Relaxed point defects in P4Se3 (Pnma)

Each is one defect in a periodic cell, named by the atoms that it adds and removes. Nearby atoms may have rearranged, and its site needn't be the most stable one. Unless it was free, the lattice is the bulk crystal's, which may come from another functional.

As in place of one Se atom (AsP32Se23, charge -1), loosely relaxed in r2SCAN+rVV10:
56
Lattice="0 -9.8184 0 -10.8809 0 0 0 0 -13.9376" pbc="T T T"
P -10.631 -7.334 -13.908
Se -7.236 -2.393 -13.702
As -9.25 -9.099 -13.626
Se -9.247 -5.554 -13.507
P -4.998 -2.355 -13.48
Se -4.745 -4.097 -12.057
Se -4.809 -0.638 -12.014
Se -0.831 -7.21 -11.9
P -8.386 -8.473 -11.639
P -8.305 -6.247 -11.585
P -7.875 -2.424 -11.541
P -9.939 -7.337 -10.513
P -6.253 -3.528 -10.485
P -0.691 -3.505 -10.509
P -6.291 -1.299 -10.455
P -0.702 -1.282 -10.486
P -4.351 -7.265 -10.305
P -2.351 -2.411 -9.496
P -2.779 -8.43 -9.229
P -2.759 -6.196 -9.16
Se -6.154 -7.301 -8.965
Se -10.158 -4.142 -8.874
Se -10.176 -0.678 -8.837
P -10.44 -2.429 -7.434
Se -3.726 -9.084 -7.295
Se -1.809 -2.445 -7.304
Se -3.695 -5.648 -7.19
P -5.633 -2.515 -7.033
P -5.152 -7.364 -6.943
Se -9.007 -7.431 -6.686
Se -7.1 -4.215 -6.724
Se -7.04 -0.777 -6.694
P -0.374 -7.461 -6.513
Se -0.599 -9.19 -5.068
Se -0.638 -5.739 -5.074
Se -4.615 -2.546 -5.015
P -8.004 -3.614 -4.761
P -7.964 -1.382 -4.738
P -8.428 -7.427 -4.504
P -6.397 -2.536 -3.649
P -10.043 -8.554 -3.455
P -10.067 -6.334 -3.456
P -4.776 -8.496 -3.44
P -4.819 -6.277 -3.439
P -1.113 -2.591 -3.42
P -3.138 -7.358 -2.444
P -2.649 -1.386 -2.337
P -2.691 -3.611 -2.201
Se -10.159 -2.551 -2.124
Se -6.209 -9.129 -1.821
Se -6.251 -5.678 -1.809
Se -1.638 -0.663 -0.467
P -5.949 -7.406 -0.373
Se -3.686 -7.371 -0.258
Se -1.695 -4.123 -0.256
P -0.227 -2.395 -0.069

As in place of one Se atom (AsP32Se23, charge +1), loosely relaxed in r2SCAN+rVV10:
56
Lattice="0 -9.8184 0 -10.8809 0 0 0 0 -13.9376" pbc="T T T"
Se -9.179 -5.908 -13.805
P -10.744 -2.798 -13.77
Se -0.954 -0.709 -13.742
Se -7.259 -2.484 -13.583
P -5.014 -2.399 -13.446
Se -1.047 -7.07 -12.032
Se -4.683 -4.142 -12.046
Se -4.814 -0.666 -12.019
P -8.942 -9.026 -11.921
P -8.361 -6.873 -11.882
P -7.797 -2.53 -11.391
P -10.132 -7.568 -10.757
P -4.451 -7.301 -10.404
P -6.108 -3.592 -10.397
P -0.665 -3.537 -10.444
P -6.198 -1.362 -10.375
P -0.601 -1.32 -10.342
P -2.32 -2.416 -9.456
P -2.874 -8.446 -9.314
P -2.876 -6.212 -9.256
Se -6.262 -7.331 -9.08
Se -10.178 -4.252 -8.819
Se -10.092 -0.8 -8.664
Se -3.821 -9.095 -7.388
Se -3.815 -5.659 -7.3
P -10.456 -2.573 -7.316
Se -1.831 -2.515 -7.261
P -5.261 -7.382 -7.048
P -5.622 -2.435 -6.895
Se -9.043 -7.3 -6.696
P -0.418 -7.239 -6.635
Se -7.065 -4.159 -6.643
Se -7.058 -0.72 -6.541
Se -0.775 -9.012 -5.284
Se -0.692 -5.561 -5.128
Se -4.608 -2.499 -4.869
P -7.995 -3.612 -4.68
P -7.994 -1.379 -4.614
P -8.553 -7.399 -4.502
P -10.267 -8.494 -3.605
P -4.702 -8.477 -3.561
P -4.797 -6.249 -3.556
P -10.203 -6.276 -3.507
P -6.413 -2.529 -3.536
P -0.767 -2.151 -3.146
P -3.099 -7.292 -2.56
P -2.527 -2.926 -2.05
Se -6.079 -9.163 -1.908
Se -6.213 -5.691 -1.901
Se -9.855 -2.68 -1.893
P -1.979 -0.763 -1.9
P -5.871 -7.422 -0.488
Se -3.629 -7.33 -0.365
As -9.788 -9.094 -0.175
P -0.162 -7.134 -0.161
Se -1.738 -3.972 -0.202

As in place of one Se atom (AsP32Se23, atomic moments summing to 0.5 μB), loosely relaxed in r2SCAN+rVV10:
56
Lattice="0 -9.8184 0 -10.8809 0 0 0 0 -13.9376" pbc="T T T"
As -9.305 -8.913 -13.914
P -0.156 -2.341 -13.906
Se -7.257 -2.313 -13.668
Se -9.243 -5.499 -13.463
P -5.013 -2.319 -13.45
Se -4.794 -4.12 -12.1
Se -0.911 -7.276 -12.012
Se -4.785 -0.655 -11.937
P -8.479 -8.613 -11.793
P -8.361 -6.407 -11.57
P -7.878 -2.411 -11.502
P -10.018 -7.532 -10.629
P -6.267 -3.573 -10.486
P -0.646 -3.575 -10.488
P -4.39 -7.247 -10.355
P -0.65 -1.355 -10.409
P -6.274 -1.346 -10.385
P -2.313 -2.501 -9.471
P -2.803 -8.435 -9.325
P -2.803 -6.204 -9.184
Se -6.181 -7.342 -9.004
Se -10.123 -4.248 -8.87
Se -10.143 -0.791 -8.736
Se -3.73 -9.166 -7.414
P -10.421 -2.571 -7.378
Se -1.792 -2.58 -7.279
Se -3.73 -5.732 -7.191
P -5.166 -7.468 -6.988
P -5.611 -2.536 -6.967
Se -9.022 -7.431 -6.713
P -0.39 -7.354 -6.576
Se -7.059 -4.248 -6.645
Se -7.034 -0.807 -6.636
Se -0.721 -9.081 -5.159
Se -0.597 -5.63 -5.12
Se -4.581 -2.534 -4.952
P -7.965 -3.637 -4.685
P -7.953 -1.405 -4.676
P -8.469 -7.476 -4.529
P -6.365 -2.54 -3.587
P -10.159 -8.527 -3.529
P -4.748 -8.42 -3.522
P -10.069 -6.307 -3.51
P -4.934 -6.204 -3.457
P -1.005 -2.445 -3.323
P -3.176 -7.198 -2.509
P -2.501 -1.191 -2.24
P -2.627 -3.422 -2.138
Se -10.07 -2.494 -2.006
Se -6.073 -9.195 -1.877
Se -6.369 -5.746 -1.78
P -5.924 -7.482 -0.402
Se -3.678 -7.294 -0.312
Se -1.539 -0.575 -0.305
Se -1.688 -3.999 -0.181
P -10.75 -7.091 -0.057

One interstitial H atom (HP32Se24, charge +1), loosely relaxed in r2SCAN+rVV10:
57
Lattice="0 -9.8184 0 -10.8809 0 0 0 0 -13.9376" pbc="T T T"
P -0.282 -2.452 -13.9
Se -7.274 -2.435 -13.725
Se -9.23 -9.046 -13.632
Se -9.221 -5.613 -13.639
P -5.014 -2.457 -13.528
Se -4.727 -0.642 -12.155
Se -4.761 -4.145 -12.021
Se -0.787 -7.322 -11.914
P -8.303 -8.438 -11.683
P -8.3 -6.209 -11.685
P -7.944 -2.467 -11.576
P -6.224 -1.419 -10.736
P -9.876 -7.321 -10.561
P -6.293 -3.591 -10.469
P -0.722 -3.544 -10.471
P -0.719 -1.319 -10.47
P -4.424 -7.391 -10.344
H -6.369 -0.505 -9.655
P -2.359 -2.428 -9.45
P -2.818 -8.476 -9.225
P -2.858 -6.249 -9.23
Se -6.224 -7.426 -8.993
Se -10.171 -4.161 -8.849
Se -10.175 -0.703 -8.843
P -10.439 -2.437 -7.406
Se -3.757 -9.102 -7.284
Se -3.811 -5.65 -7.29
Se -1.808 -2.441 -7.266
P -5.209 -7.398 -6.961
P -5.699 -2.463 -6.939
Se -9.031 -7.362 -6.657
Se -7.138 -4.18 -6.637
Se -7.107 -0.726 -6.599
P -0.401 -7.375 -6.535
Se -0.664 -9.108 -5.103
Se -0.685 -5.647 -5.106
Se -4.656 -2.485 -4.941
P -8.051 -3.582 -4.674
P -8.042 -1.348 -4.651
P -8.487 -7.364 -4.467
P -6.448 -2.483 -3.582
P -10.138 -8.479 -3.467
P -4.678 -8.475 -3.468
P -10.148 -6.258 -3.469
P -4.675 -6.253 -3.468
P -1.043 -2.47 -3.34
P -3.034 -7.368 -2.446
P -2.624 -1.337 -2.252
P -2.635 -3.572 -2.235
Se -10.143 -2.471 -1.969
Se -6.119 -9.094 -1.854
Se -6.121 -5.637 -1.852
P -5.864 -7.364 -0.42
Se -3.615 -7.362 -0.26
Se -1.731 -4.169 -0.265
Se -1.704 -0.719 -0.293
P -10.673 -7.327 -0.002

One interstitial H atom (HP32Se24, charge -1), loosely relaxed in r2SCAN+rVV10:
57
Lattice="0 -9.8184 0 -10.8809 0 0 0 0 -13.9376" pbc="T T T"
P -10.464 -7.346 -13.808
P -0.135 -2.472 -13.835
Se -9.007 -5.635 -13.555
Se -7.175 -2.419 -13.604
Se -9.041 -9.078 -13.518
P -4.93 -2.377 -13.474
Se -4.626 -4.111 -12.056
Se -4.678 -0.644 -12.046
Se -0.503 -7.318 -11.749
P -8.003 -8.459 -11.599
H -3.257 -7.151 -11.637
P -7.974 -6.234 -11.628
P -7.716 -2.43 -11.408
P -4.28 -7.17 -10.614
P -9.537 -7.32 -10.45
P -0.889 -1.33 -10.456
P -6.048 -3.52 -10.409
P -0.812 -3.55 -10.402
P -6.079 -1.299 -10.406
P -2.884 -8.421 -9.409
P -2.463 -2.471 -9.368
P -2.787 -6.211 -9.264
Se -10.319 -0.625 -8.897
Se -10.194 -4.085 -8.813
Se -6.804 -7.072 -8.71
Se -4.013 -9.125 -7.599
P -10.484 -2.332 -7.413
Se -3.841 -5.695 -7.347
Se -1.843 -2.401 -7.204
P -5.419 -7.368 -7.058
P -5.744 -2.64 -6.918
Se -9.417 -7.47 -6.839
Se -7.088 -0.826 -6.698
Se -7.254 -4.287 -6.516
P -0.756 -7.548 -6.444
Se -0.922 -5.751 -5.085
Se -0.801 -9.229 -4.933
Se -4.732 -2.581 -4.894
P -8.634 -7.369 -4.722
P -8.049 -1.288 -4.727
P -8.159 -3.507 -4.617
P -10.202 -6.262 -3.582
P -4.628 -6.32 -3.584
P -6.528 -2.422 -3.554
P -10.123 -8.479 -3.49
P -4.619 -8.537 -3.547
P -0.901 -2.591 -3.27
P -2.966 -7.408 -2.567
P -2.476 -1.422 -2.213
P -2.5 -3.65 -2.132
Se -6.024 -9.125 -1.889
Se -6.043 -5.684 -1.949
Se -9.996 -2.559 -1.904
P -5.746 -7.378 -0.48
Se -3.487 -7.373 -0.381
Se -1.546 -0.746 -0.282
Se -1.575 -4.201 -0.161

One interstitial H atom (HP32Se24, atomic moments summing to 0.6 μB), loosely relaxed in r2SCAN+rVV10:
57
Lattice="0 -9.8184 0 -10.8809 0 0 0 0 -13.9376" pbc="T T T"
P -10.549 -7.388 -13.907
P -0.161 -2.505 -13.884
Se -9.121 -9.117 -13.609
Se -9.097 -5.671 -13.645
Se -7.19 -2.471 -13.61
P -4.941 -2.45 -13.515
Se -4.63 -4.168 -12.076
Se -4.663 -0.722 -12.081
Se -0.626 -7.359 -11.865
P -8.135 -8.496 -11.687
H -3.702 -7.331 -11.684
P -8.118 -6.265 -11.712
P -7.711 -2.47 -11.414
P -9.683 -7.356 -10.551
P -0.802 -1.345 -10.47
P -4.41 -7.321 -10.422
P -6.039 -3.567 -10.426
P -0.784 -3.565 -10.446
P -6.056 -1.346 -10.43
P -2.432 -2.457 -9.433
P -2.86 -8.473 -9.345
P -2.827 -6.241 -9.32
Se -10.254 -0.696 -8.863
Se -6.58 -7.306 -8.797
Se -10.222 -4.156 -8.826
Se -3.862 -9.1 -7.431
Se -3.813 -5.638 -7.39
P -10.494 -2.414 -7.408
Se -1.863 -2.432 -7.253
P -5.279 -7.354 -7.033
P -5.715 -2.512 -6.934
Se -9.136 -7.431 -6.627
P -0.506 -7.447 -6.575
Se -7.176 -4.214 -6.631
Se -7.123 -0.766 -6.639
Se -0.826 -5.702 -5.175
Se -0.798 -9.17 -5.141
Se -4.72 -2.527 -4.907
P -8.117 -3.587 -4.694
P -8.081 -1.354 -4.697
P -8.653 -7.41 -4.425
P -4.648 -8.535 -3.568
P -4.655 -6.313 -3.574
P -6.527 -2.494 -3.572
P -10.33 -8.519 -3.467
P -10.344 -6.298 -3.49
P -0.869 -2.536 -3.335
P -2.983 -7.417 -2.598
P -2.483 -3.631 -2.251
P -2.468 -1.399 -2.275
Se -6.037 -9.154 -1.91
Se -6.054 -5.694 -1.923
Se -9.989 -2.534 -1.938
P -5.753 -7.417 -0.494
Se -3.497 -7.41 -0.406
Se -1.597 -4.223 -0.275
Se -1.575 -0.779 -0.309

Si in place of one P atom (P31Se24Si, charge -1), loosely relaxed in r2SCAN+rVV10:
56
Lattice="0 -9.8184 0 -10.8809 0 0 0 0 -13.9376" pbc="T T T"
Se -9.275 -9.073 -13.638
Se -9.262 -5.644 -13.648
Se -7.294 -2.447 -13.631
P -5.04 -2.436 -13.521
Se -4.748 -4.168 -12.094
Se -4.771 -0.708 -12.083
Se -0.801 -7.347 -11.897
P -8.276 -8.458 -11.727
P -8.268 -6.249 -11.732
P -7.821 -2.453 -11.442
P -9.852 -7.346 -10.588
P -6.158 -3.561 -10.453
P -0.744 -3.559 -10.457
P -0.749 -1.337 -10.464
P -6.169 -1.338 -10.445
P -4.454 -7.342 -10.32
P -2.393 -2.447 -9.449
P -2.87 -8.468 -9.224
P -2.862 -6.237 -9.216
Se -6.231 -7.347 -8.948
Se -10.2 -4.169 -8.828
Se -10.215 -0.706 -8.836
P -10.474 -2.436 -7.4
Se -3.769 -9.074 -7.257
Se -1.843 -2.444 -7.26
Se -3.76 -5.641 -7.246
P -5.685 -2.463 -6.978
P -5.205 -7.356 -6.926
Se -9.007 -7.369 -6.663
Se -7.13 -4.179 -6.678
Se -7.114 -0.738 -6.663
P -0.377 -7.376 -6.553
Se -0.642 -9.105 -5.12
Se -0.655 -5.645 -5.127
Se -4.675 -2.475 -4.963
P -8.04 -3.584 -4.712
P -8.027 -1.346 -4.702
P -8.457 -7.365 -4.469
P -6.465 -2.477 -3.602
P -10.121 -8.474 -3.481
P -4.651 -8.498 -3.528
P -10.125 -6.255 -3.486
P -4.685 -6.281 -3.484
P -1.028 -2.465 -3.373
P -3.003 -7.388 -2.525
P -2.629 -3.573 -2.28
P -2.615 -1.34 -2.282
Se -10.114 -2.47 -2.018
Se -6.07 -9.117 -1.892
Se -6.114 -5.621 -1.864
Si -5.86 -7.377 -0.331
Se -3.523 -7.374 -0.32
Se -1.702 -4.187 -0.327
Se -1.682 -0.73 -0.33
P -10.713 -7.355 -0.002
P -0.265 -2.465 -0.013

Si in place of one P atom (P31Se24Si, charge +1), loosely relaxed in r2SCAN+rVV10:
56
Lattice="0 -9.8184 0 -10.8809 0 0 0 0 -13.9376" pbc="T T T"
Se -4.342 -7.64 -13.888
P -0.181 -2.272 -13.905
Se -8.365 -8.593 -13.847
Se -7.179 -2.177 -13.578
Se -9.051 -5.217 -13.37
P -4.946 -2.423 -13.441
Se -0.296 -7.766 -12.25
Se -4.878 -4.192 -12.034
Se -4.514 -0.761 -11.975
P -7.676 -8.12 -11.674
P -8.193 -5.964 -11.424
P -7.751 -2.157 -11.387
P -9.571 -7.516 -10.672
P -0.882 -3.594 -10.438
P -6.215 -3.441 -10.39
P -0.933 -1.372 -10.432
P -5.986 -1.245 -10.353
P -4.475 -7.32 -10.242
P -2.51 -2.519 -9.354
P -2.9 -8.495 -9.202
P -2.829 -6.269 -9.183
Se -10.256 -4.176 -8.879
Se -10.343 -0.719 -8.867
Se -6.233 -7.286 -8.84
P -10.507 -2.459 -7.427
Se -3.795 -9.097 -7.233
Se -3.718 -5.63 -7.215
Se -1.868 -2.513 -7.194
P -5.712 -2.445 -6.957
P -5.157 -7.335 -6.852
Se -7.146 -4.201 -6.856
Se -9.264 -7.394 -6.834
Se -7.175 -0.759 -6.578
P -0.61 -7.554 -6.516
Se -0.65 -9.287 -5.062
Se -0.907 -5.847 -5.055
P -8.18 -3.759 -4.922
Se -4.797 -2.598 -4.899
P -8.545 -7.349 -4.706
P -8.195 -1.543 -4.737
P -6.661 -2.743 -3.652
P -10.025 -8.563 -3.559
P -4.424 -8.306 -3.555
P -10.172 -6.344 -3.574
P -4.801 -6.101 -3.252
P -0.92 -2.614 -3.341
Se -6.109 -9.427 -2.572
P -2.489 -1.347 -2.375
P -2.544 -3.558 -2.138
Se -6.69 -5.784 -2.02
Se -10.028 -2.526 -1.953
P -3.332 -7.188 -1.919
Si -6.367 -7.793 -1.028
Se -1.567 -0.566 -0.479
P -10.163 -7.015 -0.161
Se -1.657 -4.001 -0.126

Si in place of one P atom (P31Se24Si, atomic moments summing to 0.5 μB), loosely relaxed in r2SCAN+rVV10:
56
Lattice="0 -9.8184 0 -10.8809 0 0 0 0 -13.9376" pbc="T T T"
P -10.563 -7.345 -13.933
Se -9.251 -9.194 -13.849
Se -7.4 -2.382 -13.748
Se -9.064 -5.694 -13.434
P -5.186 -2.148 -13.394
Se -5.119 -0.333 -12.022
Se -0.732 -7.405 -11.915
Se -4.89 -3.88 -11.937
Si -8.402 -8.709 -11.799
P -8.025 -2.308 -11.575
P -8.171 -6.47 -11.52
P -7.092 -0.46 -10.819
P -9.875 -7.576 -10.496
P -6.615 -3.618 -10.516
P -0.63 -3.526 -10.482
P -0.583 -1.31 -10.423
P -4.285 -7.172 -10.317
P -2.281 -2.403 -9.486
P -2.757 -8.401 -9.255
P -2.668 -6.173 -9.154
Se -6.082 -7.147 -8.966
Se -10.136 -4.218 -8.847
Se -10.095 -0.755 -8.728
P -10.413 -2.529 -7.366
Se -3.721 -9.051 -7.335
Se -1.781 -2.472 -7.286
Se -3.606 -5.612 -7.191
P -5.644 -2.478 -7.045
P -5.094 -7.299 -6.942
Se -8.978 -7.408 -6.718
Se -7.073 -4.199 -6.703
Se -7.041 -0.747 -6.639
P -0.342 -7.473 -6.515
Se -0.522 -9.206 -5.066
Se -0.613 -5.748 -5.078
Se -4.549 -2.517 -5.061
P -7.918 -3.616 -4.707
P -7.904 -1.386 -4.664
P -8.364 -7.399 -4.547
P -6.288 -2.534 -3.642
P -9.954 -8.545 -3.483
P -4.709 -8.505 -3.513
P -10.007 -6.325 -3.489
P -4.724 -6.284 -3.493
P -1.186 -2.607 -3.334
P -3.06 -7.396 -2.503
P -2.72 -1.462 -2.194
P -2.729 -3.691 -2.133
Se -10.22 -2.581 -2.055
Se -6.126 -9.152 -1.897
Se -6.146 -5.7 -1.846
P -5.857 -7.44 -0.441
Se -3.604 -7.421 -0.316
Se -1.716 -0.791 -0.299
Se -1.72 -4.228 -0.191
P -0.267 -2.505 0.001

One Se vacancy (P32Se23), relaxed in r2SCAN+rVV10:
55
Lattice="0 -9.8179 0 -10.8815 0 0 0 0 -13.9383" pbc="T T T"
P -0.123 -2.625 -13.884
P -10.419 -7.508 -13.725
Se -7.263 -2.365 -13.733
Se -9.116 -5.601 -13.649
P -5.021 -2.359 -13.488
P -8.987 -8.452 -12.184
Se -4.8 -4.087 -12.052
Se -0.965 -7.037 -11.981
Se -4.843 -0.635 -12.036
P -8.314 -6.385 -11.668
P -7.92 -2.394 -11.581
P -10.056 -7.301 -10.595
P -6.314 -3.495 -10.49
P -0.65 -3.474 -10.481
P -6.344 -1.264 -10.482
P -4.4 -7.271 -10.401
P -0.665 -1.254 -10.445
P -2.331 -2.391 -9.496
P -2.849 -8.459 -9.319
P -2.791 -6.226 -9.261
Se -6.208 -7.256 -9.066
Se -10.137 -4.107 -8.837
Se -10.171 -0.646 -8.779
Se -3.801 -9.087 -7.383
P -10.451 -2.404 -7.381
Se -3.728 -5.643 -7.305
Se -1.822 -2.428 -7.299
P -5.199 -7.344 -7.04
P -5.646 -2.466 -6.971
Se -7.089 -4.186 -6.692
Se -9.019 -7.345 -6.62
Se -7.067 -0.746 -6.59
P -0.392 -7.372 -6.534
Se -0.667 -9.134 -5.143
Se -0.703 -5.676 -5.067
Se -4.611 -2.533 -4.958
P -7.998 -3.638 -4.714
P -7.981 -1.404 -4.648
P -8.514 -7.398 -4.421
P -6.393 -2.566 -3.593
P -10.174 -8.542 -3.467
P -4.765 -8.533 -3.502
P -10.193 -6.321 -3.418
P -4.71 -6.311 -3.447
P -0.957 -2.427 -3.302
P -3.07 -7.491 -2.501
P -2.561 -3.527 -2.216
P -2.472 -1.299 -2.11
Se -10.03 -2.552 -1.98
Se -6.158 -9.165 -1.846
Se -6.082 -5.706 -1.772
P -5.827 -7.474 -0.386
Se -3.566 -7.535 -0.305
Se -1.629 -4.288 -0.321
Se -1.482 -0.83 -0.134

One Se vacancy (P32Se23, charge +2), loosely relaxed in r2SCAN+rVV10:
55
Lattice="0 -9.8179 0 -10.8815 0 0 0 0 -13.9383" pbc="T T T"
P -0.114 -2.484 -13.93
Se -9.067 -5.654 -13.765
Se -9.099 -9.124 -13.679
Se -7.231 -2.48 -13.662
P -4.982 -2.474 -13.513
Se -4.717 -0.716 -12.122
Se -0.638 -7.311 -11.957
Se -4.71 -4.163 -12.041
P -8.15 -8.467 -11.752
P -8.115 -6.226 -11.807
P -7.796 -2.43 -11.472
P -9.696 -7.296 -10.643
P -6.147 -1.3 -10.479
P -4.44 -7.35 -10.366
P -6.149 -3.52 -10.435
P -0.71 -3.455 -10.403
P -0.518 -1.243 -10.422
P -2.308 -2.187 -9.494
P -2.83 -6.139 -9.408
P -2.822 -8.369 -9.219
Se -6.217 -7.258 -8.985
Se -10.296 -4.171 -8.705
Se -10.005 -0.715 -8.729
Se -3.731 -5.349 -7.498
P -10.485 -2.407 -7.304
Se -1.851 -2.197 -7.275
Se -3.715 -8.776 -7.19
P -5.159 -7.034 -7.011
Se -7.156 -3.841 -6.865
P -5.683 -2.129 -6.931
P -0.438 -7.896 -6.382
Se -7.072 -0.432 -6.335
Se -0.975 -5.953 -5.096
P -9.761 -7.018 -5.038
Se -0.835 -9.591 -4.946
P -8.085 -3.515 -4.857
Se -4.683 -2.467 -4.924
P -8.027 -1.31 -4.517
P -4.389 -8.621 -3.634
P -4.534 -6.356 -3.622
P -6.474 -2.626 -3.586
P -10.433 -8.474 -3.39
P -1.051 -2.794 -3.313
P -0.824 -6.69 -2.814
P -2.96 -7.383 -2.453
P -2.528 -1.483 -2.26
Se -5.737 -9.31 -1.989
Se -6.002 -5.817 -2.01
P -2.646 -3.687 -2.026
Se -10.085 -2.758 -2.041
P -5.678 -7.537 -0.558
Se -1.492 -0.734 -0.418
Se -3.43 -7.362 -0.263
Se -1.657 -4.138 -0.063
P -10.516 -7.381 -0.033

One Se vacancy (P32Se23, charge -2), loosely relaxed in r2SCAN+rVV10:
55
Lattice="0 -9.8179 0 -10.8815 0 0 0 0 -13.9383" pbc="T T T"
P -0.284 -3.052 -13.882
Se -1.251 -0.987 -13.885
Se -7.214 -2.152 -13.846
P -10.632 -7.322 -13.613
Se -9.097 -5.638 -13.599
P -5.013 -2.056 -13.348
Se -1.288 -6.443 -12.241
Se -4.823 -3.935 -12.111
P -9.437 -8.57 -11.997
P -8.089 -2.47 -11.804
Se -5.096 -0.516 -11.698
P -8.171 -6.87 -11.515
P -6.537 -3.613 -10.687
P -0.714 -3.372 -10.476
P -4.259 -7.053 -10.424
P -6.721 -1.397 -10.422
P -9.792 -7.327 -10.279
P -0.698 -1.156 -10.336
P -2.631 -8.25 -9.479
P -2.32 -2.323 -9.351
P -2.653 -6.041 -9.25
Se -6.043 -7.249 -9.039
Se -10.124 -4.1 -8.93
Se -10.12 -0.615 -8.704
Se -3.542 -9.061 -7.553
P -10.346 -2.444 -7.393
Se -3.581 -5.631 -7.231
Se -1.704 -2.475 -7.178
P -5.616 -2.394 -7.059
P -4.986 -7.398 -7.047
Se -7.02 -4.164 -6.902
Se -8.968 -7.302 -6.712
P -0.339 -7.286 -6.521
Se -7.034 -0.724 -6.509
Se -0.582 -9.09 -5.176
Se -4.542 -2.609 -5.082
Se -0.557 -5.666 -4.954
P -7.905 -3.783 -4.877
P -7.914 -1.573 -4.619
P -8.381 -7.442 -4.535
P -6.303 -2.801 -3.691
P -10 -8.601 -3.537
P -4.557 -8.42 -3.531
P -9.983 -6.39 -3.393
P -0.915 -2.228 -3.266
P -4.778 -6.234 -3.237
P -2.727 -3.104 -2.359
Se -6.09 -9.377 -2.194
P -3.157 -7.341 -2.19
P -2.227 -0.984 -1.973
Se -10.098 -2.912 -1.945
Se -6.461 -5.969 -1.733
Se -2.04 -4.366 -0.579
P -6.17 -7.851 -0.521
Se -3.955 -7.648 -0.098

One Se vacancy (P32Se23, charge -1, atomic moments summing to 0.5 μB), relaxed in r2SCAN+rVV10:
55
Lattice="0 -9.8179 0 -10.8815 0 0 0 0 -13.9383" pbc="T T T"
P -10.519 -7.339 -13.905
P -0.193 -2.459 -13.931
Se -7.282 -2.437 -13.591
Se -9.122 -9.07 -13.513
Se -9.1 -5.624 -13.509
P -5.03 -2.428 -13.482
Se -4.732 -4.163 -12.073
Se -4.753 -0.704 -12.054
Se -0.777 -7.331 -11.975
P -8.296 -8.465 -11.509
P -8.28 -6.247 -11.509
P -7.802 -2.451 -11.396
P -4.486 -7.344 -10.555
P -9.947 -7.345 -10.515
P -6.137 -3.565 -10.417
P -0.732 -3.558 -10.439
P -6.147 -1.337 -10.403
P -0.744 -1.33 -10.445
P -2.963 -8.444 -9.563
P -2.96 -6.256 -9.554
P -2.376 -2.451 -9.431
Se -10.175 -4.157 -8.816
Se -10.201 -0.7 -8.822
Se -3.761 -9.06 -7.384
Se -3.739 -5.645 -7.367
P -10.453 -2.429 -7.387
Se -1.814 -2.446 -7.247
P -5.079 -7.346 -6.903
P -5.594 -2.467 -6.94
Se -9.032 -7.383 -6.7
Se -7.042 -4.189 -6.663
P -0.415 -7.395 -6.637
Se -7.017 -0.73 -6.639
Se -0.711 -9.117 -5.191
Se -0.74 -5.668 -5.206
Se -4.63 -2.493 -4.896
P -8.025 -3.582 -4.741
P -8.004 -1.349 -4.723
P -8.545 -7.368 -4.498
P -6.455 -2.489 -3.587
P -10.215 -8.483 -3.532
P -4.882 -8.477 -3.501
P -10.228 -6.263 -3.543
P -4.901 -6.254 -3.491
P -1.021 -2.477 -3.357
P -3.182 -7.358 -2.59
P -2.597 -3.576 -2.214
P -2.582 -1.341 -2.232
Se -10.091 -2.482 -2.025
Se -6.179 -9.109 -1.78
Se -6.211 -5.664 -1.762
Se -3.576 -7.369 -0.364
P -5.831 -7.391 -0.344
Se -1.638 -4.179 -0.275
Se -1.617 -0.727 -0.298

One Se vacancy (P32Se23, charge +1, atomic moments summing to 0.6 μB), loosely relaxed in r2SCAN+rVV10:
55
Lattice="0 -9.8179 0 -10.8815 0 0 0 0 -13.9383" pbc="T T T"
P -10.614 -7.339 -13.859
Se -7.246 -2.384 -13.626
Se -9.21 -9.076 -13.507
Se -9.174 -5.629 -13.499
P -4.994 -2.393 -13.51
Se -4.715 -4.149 -12.096
Se -4.705 -0.673 -12.06
Se -0.82 -7.328 -11.874
P -8.34 -8.478 -11.521
P -8.316 -6.249 -11.514
P -7.782 -2.407 -11.435
P -9.946 -7.354 -10.464
P -0.759 -3.551 -10.481
P -6.123 -3.539 -10.456
P -6.118 -1.314 -10.434
P -0.79 -1.331 -10.439
P -4.716 -7.464 -9.406
P -2.421 -2.484 -9.441
P -2.93 -6.238 -9.035
P -2.835 -8.52 -8.929
Se -10.207 -4.166 -8.857
Se -10.26 -0.72 -8.79
P -10.491 -2.478 -7.388
Se -1.863 -2.514 -7.251
P -5.204 -7.351 -7.136
Se -3.754 -5.555 -7.048
P -5.608 -2.409 -7.013
Se -3.69 -9.089 -6.911
Se -7.079 -4.118 -6.804
Se -8.89 -7.302 -6.664
Se -7.049 -0.696 -6.7
P -0.251 -7.35 -6.624
Se -0.517 -9.137 -5.238
Se -0.634 -5.66 -5.173
Se -4.646 -2.473 -4.969
P -8.037 -3.572 -4.842
P -8.024 -1.337 -4.765
P -8.455 -7.331 -4.438
P -4.907 -8.476 -3.684
P -4.923 -6.248 -3.657
P -6.471 -2.511 -3.664
P -10.107 -8.509 -3.513
P -10.158 -6.275 -3.49
P -0.966 -2.479 -3.426
P -3.178 -7.37 -2.832
P -2.579 -3.568 -2.325
P -2.535 -1.329 -2.332
Se -10.07 -2.517 -2.05
Se -6.165 -9.139 -1.94
Se -6.195 -5.666 -1.896
Se -3.519 -7.401 -0.606
P -5.777 -7.42 -0.535
Se -1.671 -4.185 -0.365
Se -1.609 -0.741 -0.373
P -0.213 -2.485 -0.034
